Relaxed crystal structures

Sc5Zr3N8 (R-3m), relaxed in r2SCAN+rVV10:
{"group": "R-3m", "cell": {"a": 6.394, "c": 15.657}, "sites": [["Sc", "3a", 0, 0, 0], ["Sc", "3b", 0, 0, 0.5], ["Sc", "9d", 0.5, 0, 0.5], ["Zr", "9e", 0.5, 0, 0], ["N", "6c", 0, 0, 0.2499], ["N", "18h", 0.1664, 0.8336, 0.5836]]}

Zr2NiAl3 (R-3m), relaxed in r2SCAN+rVV10:
{"group": "R-3m", "cell": {"a": 5.246, "c": 12.45}, "sites": [["Zr", "6c", 0, 0, 0.3734], ["Ni", "3a", 0, 0, 0], ["Al", "9d", 0.5, 0, 0.5]]}

UZrC2 (R-3m), relaxed in r2SCAN+rVV10:
{"group": "R-3m", "cell": {"a": 3.399, "c": 16.993}, "sites": [["U", "3a", 0, 0, 0], ["Zr", "3b", 0, 0, 0.5], ["C", "6c", 0, 0, 0.2487]]}

ZrNb3C4 (R-3m), relaxed in PBEsol:
{"group": "R-3m", "cell": {"a": 3.18, "c": 31.218}, "sites": [["Zr", "3a", 0, 0, 0], ["Nb", "3b", 0, 0, 0.5], ["Nb", "6c", 0, 0, 0.2482], ["C", "6c", 0, 0, 0.1258], ["C", "6c", 0, 0, 0.3778]]}

Mg2Be17 (R-3m), relaxed in r2SCAN+rVV10:
{"group": "R-3m", "cell": {"a": 7.48, "c": 10.958}, "sites": [["Mg", "6c", 0, 0, 0.3411], ["Be", "6c", 0, 0, 0.0989], ["Be", "9d", 0.5, 0, 0.5], ["Be", "18f", 0.2923, 0, 0], ["Be", "18h", 0.1681, 0.8319, 0.4932]]}
